Relaxed structures: P4/mmm CoPt(100) on Fm-3m PbTe(110)

3 cells of CoPt(100) on 1 of PbTe(110), with [011] along [1-10]; the film is strained by +1.2% and −0.6% in the plane and −0.4% along its normal. The learned potential PET-MAD placed the film on the substrate, for up to three pairs of terminations. DFT then relaxed up to 6 Å on each side of the interface, with the rest of the substrate held and the rest of the film rigid, and the same atoms of each slab alone.

The interface (15 Co, 10 Pb, 15 Pt and 10 Te atoms), relaxed in r2SCAN+rVV10:
50
Lattice="4.6017 0 0 0 6.5078 0 0 0 48" pbc="T T F"
Te 2.298 6.439 6.758
Pb 2.299 3.416 6.935
Pb 0 6.506 8.865
Te 4.599 3.228 8.988
Te 2.301 0 11.399
Pb 2.301 3.254 11.399
Pb 0 0 13.7
Te 0 3.254 13.7
Te 2.301 0 16
Pb 2.301 3.254 16
Pb 0 0 18.301
Te 0 3.254 18.301
Te 2.301 0 20.602
Pb 2.301 3.254 20.602
Pb 0 0 22.903
Te 0 3.254 22.903
Te 2.308 0.019 25.043
Pb 2.296 3.074 25.008
Pb 0.953 4.859 27.598
Te 3.866 2.008 27.894
Co 1.544 2.205 29.335
Co 0 0.034 29.438
Co 3.112 4.405 29.375
Pt 2.27 6.483 30.538
Pt 3.786 2.172 30.627
Pt 0.768 4.322 30.58
Co 4.556 6.483 31.948
Co 1.499 2.142 31.959
Co 3.043 4.324 31.981
Pt 2.271 6.5 33.246
Pt 3.812 2.16 33.261
Pt 0.742 4.329 33.26
Co 1.504 2.153 34.582
Co 3.038 4.322 34.582
Co 4.572 6.492 34.582
Pt 3.805 2.153 35.913
Pt 0.737 4.322 35.913
Pt 2.271 6.492 35.913
Co 1.504 2.153 37.244
Co 3.038 4.322 37.244
Co 4.572 6.492 37.244
Pt 3.805 2.153 38.575
Pt 0.737 4.322 38.575
Pt 2.271 6.492 38.575
Co 1.504 2.153 39.906
Co 3.038 4.322 39.906
Co 4.572 6.492 39.906
Pt 3.805 2.153 41.237
Pt 0.737 4.322 41.237
Pt 2.271 6.492 41.237

The slab of Fm-3m PbTe(110) alone (10 Pb and 10 Te atoms), relaxed in r2SCAN+rVV10:
20
Lattice="4.6017 0 0 0 6.5078 0 0 0 34.56" pbc="T T F"
Te 2.298 6.439 6.888
Pb 2.299 3.416 7.066
Pb 0 6.506 8.996
Te 4.599 3.228 9.119
Te 2.301 0 11.53
Pb 2.301 3.254 11.53
Pb 0 0 13.83
Te 0 3.254 13.83
Te 2.301 0 16.131
Pb 2.301 3.254 16.131
Pb 0 0 18.432
Te 0 3.254 18.432
Te 2.301 0 20.733
Pb 2.301 3.254 20.733
Pb 0 0 23.034
Te 0 3.254 23.034
Te 2.298 0.021 25.453
Pb 2.306 3.262 25.567
Pb 4.596 6.344 27.506
Te 0.005 3.311 27.671

The strained slab of P4/mmm CoPt(100) alone (15 Co and 15 Pt atoms), relaxed in r2SCAN+rVV10:
30
Lattice="4.6017 0 0 0 6.5078 0 0 0 25.6" pbc="T T F"
Co 4.592 0.006 7.07
Co 1.524 2.175 7.07
Co 3.058 4.345 7.07
Pt 2.288 0.002 8.092
Pt 3.822 2.171 8.092
Pt 0.755 4.34 8.092
Co 4.593 0.008 9.534
Co 1.526 2.177 9.534
Co 3.059 4.346 9.534
Pt 2.289 0.003 10.816
Pt 3.823 2.172 10.816
Pt 0.755 4.341 10.816
Co 4.589 0.002 12.135
Co 1.522 2.171 12.135
Co 3.055 4.341 12.135
Pt 2.289 0.002 13.466
Pt 3.822 2.171 13.466
Pt 0.755 4.341 13.466
Co 4.589 0.002 14.797
Co 1.522 2.171 14.797
Co 3.055 4.341 14.797
Pt 2.289 0.002 16.127
Pt 3.822 2.171 16.127
Pt 0.755 4.341 16.127
Co 4.589 0.002 17.458
Co 1.522 2.171 17.458
Co 3.055 4.341 17.458
Pt 2.289 0.002 18.789
Pt 3.822 2.171 18.789
Pt 0.755 4.341 18.789

The interface (15 Co, 10 Pb, 15 Pt and 10 Te atoms), relaxed in r2SCAN+rVV10:
50
Lattice="4.6017 0 0 0 6.5078 0 0 0 48" pbc="T T F"
Te 2.298 6.439 6.662
Pb 2.299 3.416 6.839
Pb 0 6.506 8.769
Te 4.599 3.228 8.892
Te 2.301 0 11.303
Pb 2.301 3.254 11.303
Pb 0 0 13.604
Te 0 3.254 13.604
Te 2.301 0 15.904
Pb 2.301 3.254 15.904
Pb 0 0 18.205
Te 0 3.254 18.205
Te 2.301 0 20.506
Pb 2.301 3.254 20.506
Pb 0 0 22.807
Te 0 3.254 22.807
Pb 2.309 3.13 24.922
Te 2.295 0.019 24.979
Pb 0.644 5.025 27.515
Te 3.38 2.186 27.885
Pt 1.09 2.276 29.338
Pt 2.714 4.406 29.33
Pt 4.107 0.132 29.386
Co 1.834 0.064 30.711
Co 0.367 4.459 30.742
Co 3.392 2.277 30.803
Pt 4.158 0.093 32.047
Pt 1.09 2.265 32.035
Pt 2.632 4.433 32.035
Co 1.859 0.097 33.369
Co 3.389 2.266 33.376
Co 0.332 4.441 33.379
Pt 4.162 0.099 34.689
Pt 1.094 2.269 34.689
Pt 2.628 4.438 34.689
Co 1.861 0.099 36.02
Co 3.395 2.269 36.02
Co 0.327 4.438 36.02
Pt 4.162 0.099 37.351
Pt 1.094 2.269 37.351
Pt 2.628 4.438 37.351
Co 1.861 0.099 38.682
Co 3.395 2.269 38.682
Co 0.327 4.438 38.682
Pt 4.162 0.099 40.013
Pt 1.094 2.269 40.013
Pt 2.628 4.438 40.013
Co 1.861 0.099 41.344
Co 3.395 2.269 41.344
Co 0.327 4.438 41.344

The strained slab of P4/mmm CoPt(100) alone (15 Co and 15 Pt atoms), relaxed in r2SCAN+rVV10:
30
Lattice="4.6017 0 0 0 6.5078 0 0 0 25.6" pbc="T T F"
Pt 4.156 0.1 6.869
Pt 1.089 2.269 6.869
Pt 2.622 4.438 6.869
Co 1.855 0.1 8.15
Co 3.389 2.269 8.15
Co 0.321 4.438 8.15
Pt 4.156 0.1 9.494
Pt 1.088 2.269 9.494
Pt 2.622 4.438 9.494
Co 1.856 0.1 10.847
Co 3.39 2.269 10.847
Co 0.322 4.439 10.847
Pt 4.156 0.1 12.135
Pt 1.089 2.269 12.135
Pt 2.622 4.439 12.135
Co 1.856 0.1 13.466
Co 3.389 2.269 13.466
Co 0.322 4.439 13.466
Pt 4.156 0.1 14.797
Pt 1.089 2.269 14.797
Pt 2.622 4.439 14.797
Co 1.856 0.1 16.127
Co 3.389 2.269 16.127
Co 0.322 4.439 16.127
Pt 4.156 0.1 17.458
Pt 1.089 2.269 17.458
Pt 2.622 4.439 17.458
Co 1.856 0.1 18.789
Co 3.389 2.269 18.789
Co 0.322 4.439 18.789
